Relaxed structures: P-4m2 InGaP2(100) [zincblende (110)] on C2/c ZrMo2O8(001)

2 cells of InGaP2(100) on 1 of ZrMo2O8(001), with [01-1] along [1-10]; the film is strained by +0.5% and −1.5% in the plane and +0.2% along its normal. The learned potential PET-MAD placed the film on the substrate, for up to three pairs of terminations. DFT then relaxed up to 6 Å on each side of the interface, with the rest of the substrate held and the rest of the film rigid, and the same atoms of each slab alone.

The interface (12 Ga, 12 In, 12 Mo, 48 O, 24 P and 6 Zr atoms), relaxed in r2SCAN+rVV10:
114
Lattice="6.9537 0 0 2.5202 6.481 0 0 0 56" pbc="T T F"
O 4.474 0.001 6.952
O 7.08 1.477 7.121
O 8.525 4.081 7.738
O 5.857 3.843 7.904
O 4.037 5.753 7.923
Mo 7.239 2.905 8.22
Zr 8.943 6.142 8.188
Mo 5.728 6.415 8.199
O 2.803 1.538 8.577
O 6.605 1.325 9.438
O 7.09 5.941 9.391
O 7.4 3.368 10.172
O 2.419 5.29 10.21
O 3.978 3.043 10.807
O 5.205 5.462 10.998
Mo 6.64 1.821 11.329
Mo 3.69 4.602 11.366
Zr 7.308 5.13 11.36
O 5.271 0.741 11.626
O 0.993 0.944 11.927
O 6.466 3.333 12.415
O 2.004 4.552 12.528
O 4.188 4.441 13.303
O 6.68 5.66 13.416
O 2.688 1.522 13.966
O 5.378 1.754 14.237
Mo 2.485 4.364 14.444
Mo 4.015 0.654 14.542
Zr 5.841 3.804 14.493
O 7.919 3.492 14.749
O 9.11 5.916 15.02
O 3.807 3.694 15.57
O 5.846 5.575 15.682
O 4.014 1.17 16.458
O 6.053 3.051 16.571
O 0.75 0.829 17.12
O 1.94 3.253 17.392
Zr 4.019 2.941 17.647
Mo 5.845 6.091 17.598
Mo 7.375 2.381 17.696
O 4.482 4.991 17.903
O 7.172 5.223 18.174
O 3.18 1.085 18.724
O 5.671 2.304 18.837
O 0.902 2.193 19.612
O 3.394 3.412 19.725
O 8.922 5.873 20.133
O 4.643 5.978 20.543
Zr 2.544 1.572 20.794
Mo 6.159 2.116 20.757
Mo 3.218 4.946 20.787
O 4.622 1.263 21.227
O 5.896 3.67 21.328
O 7.507 1.462 21.831
O 2.415 3.391 21.897
O 3.164 5.469 22.659
O 2.685 0.775 22.95
O 7.286 5.28 23.356
Mo 4.318 0.393 23.788
O 5.873 1.311 23.769
Mo 2.489 3.879 23.793
Zr 0.796 0.701 23.971
O 3.886 2.999 24.188
O 1.207 2.753 24.289
O 2.593 5.311 24.964
O 3.942 0.403 25.48
P 5.476 4.139 26.67
P 0.663 0.986 26.787
In 5.207 1.703 27.057
In 3.217 5.012 27.151
Ga 1.673 1.683 28.812
P 1.627 4.028 28.81
Ga 6.326 4.788 28.765
P 3.815 0.691 28.852
P 0.575 0.907 30.802
In 5.109 1.611 30.828
P 5.308 4.119 30.826
In 2.902 4.872 30.833
P 3.837 0.745 32.817
Ga 1.634 1.619 32.816
P 1.62 3.985 32.817
Ga 6.371 4.859 32.816
P 0.555 0.892 34.812
In 5.103 1.624 34.813
P 5.292 4.132 34.812
In 2.887 4.865 34.813
P 3.837 0.745 36.809
Ga 1.634 1.619 36.809
P 1.62 3.985 36.809
Ga 6.371 4.859 36.809
P 0.555 0.892 38.804
In 5.103 1.624 38.805
P 5.292 4.132 38.804
In 2.887 4.865 38.805
P 3.837 0.745 40.801
Ga 1.634 1.619 40.801
P 1.62 3.985 40.801
Ga 6.371 4.859 40.801
P 0.555 0.892 42.797
In 5.103 1.624 42.798
P 5.292 4.132 42.797
In 2.887 4.865 42.798
P 3.857 0.763 44.823
Ga 1.648 1.631 44.755
P 1.64 4.003 44.823
Ga 6.385 4.872 44.755
P 0.549 0.874 46.731
P 5.286 4.114 46.731
In 5.097 1.607 46.913
In 2.88 4.847 46.913
Ga 1.932 1.823 48.347
Ga 6.669 5.064 48.347
P 3.916 0.801 49.049
P 1.699 4.042 49.049

The strained slab of P-4m2 InGaP2(100) [zincblende (110)] alone (12 Ga, 12 In and 24 P atoms), relaxed in r2SCAN+rVV10:
48
Lattice="6.9537 0 0 2.5202 6.481 0 0 0 35.84" pbc="T T F"
P 0.735 1.006 6.732
P 5.473 4.246 6.732
In 5.437 1.843 7.295
In 3.22 5.083 7.294
Ga 1.631 1.62 8.836
Ga 6.368 4.86 8.836
P 3.842 0.754 8.872
P 1.626 3.995 8.872
P 0.581 0.904 10.879
In 5.118 1.629 10.9
P 5.318 4.145 10.879
In 2.901 4.869 10.9
P 3.835 0.752 12.883
Ga 1.632 1.627 12.882
P 1.618 3.993 12.883
Ga 6.369 4.867 12.882
P 0.554 0.9 14.877
In 5.102 1.632 14.879
P 5.291 4.14 14.877
In 2.885 4.873 14.879
P 3.835 0.752 16.875
Ga 1.632 1.627 16.874
P 1.618 3.993 16.875
Ga 6.369 4.867 16.874
P 0.554 0.9 18.87
In 5.102 1.632 18.871
P 5.291 4.14 18.87
In 2.885 4.873 18.871
P 3.835 0.752 20.867
Ga 1.632 1.627 20.866
P 1.618 3.993 20.867
Ga 6.369 4.867 20.866
P 0.554 0.9 22.862
In 5.102 1.632 22.863
P 5.291 4.14 22.862
In 2.885 4.873 22.863
Ga 1.647 1.639 24.821
Ga 6.384 4.88 24.821
P 3.856 0.771 24.889
P 1.639 4.011 24.889
P 0.548 0.882 26.796
P 5.285 4.122 26.796
In 5.096 1.615 26.978
In 2.879 4.855 26.978
Ga 1.931 1.831 28.412
Ga 6.668 5.072 28.412
P 3.914 0.809 29.115
P 1.697 4.05 29.115

The strained slab of P-4m2 InGaP2(100) [zincblende (110)] alone (12 Ga, 12 In and 24 P atoms), relaxed in r2SCAN+rVV10:
48
Lattice="6.9537 0 0 2.5202 6.481 0 0 0 35.84" pbc="T T F"
P 0.909 0.828 6.718
P 5.646 4.068 6.718
Ga 7.619 3.04 7.441
Ga 5.403 6.28 7.44
In 6.69 0.027 8.853
In 4.473 3.267 8.853
P 4.283 0.759 9.042
P 2.067 4 9.042
P 0.968 0.871 10.943
P 5.705 4.111 10.943
Ga 3.178 0.004 11.016
Ga 7.915 3.244 11.016
In 6.669 0.018 12.977
P 4.263 0.751 12.976
In 4.452 3.259 12.977
P 2.046 3.991 12.976
Ga 3.194 0.009 14.972
P 0.994 0.88 14.973
Ga 7.931 3.25 14.972
P 5.731 4.12 14.973
In 6.669 0.018 16.969
P 4.263 0.751 16.968
In 4.452 3.259 16.969
P 2.046 3.991 16.968
Ga 3.194 0.009 18.964
P 0.994 0.88 18.965
Ga 7.931 3.25 18.964
P 5.731 4.12 18.965
In 6.669 0.018 20.961
P 4.263 0.751 20.96
In 4.452 3.259 20.961
P 2.046 3.991 20.96
Ga 3.194 0.009 22.957
P 0.994 0.88 22.957
Ga 7.931 3.25 22.957
P 5.731 4.12 22.957
In 6.664 0.002 24.927
In 4.448 3.242 24.927
P 4.247 0.725 24.96
P 2.03 3.966 24.96
P 0.985 0.863 26.962
Ga 7.93 3.237 26.997
P 5.722 4.104 26.962
Ga 5.714 6.477 26.997
In 4.129 3.017 28.538
In 8.866 6.257 28.538
P 4.099 0.617 29.111
P 1.883 3.857 29.111
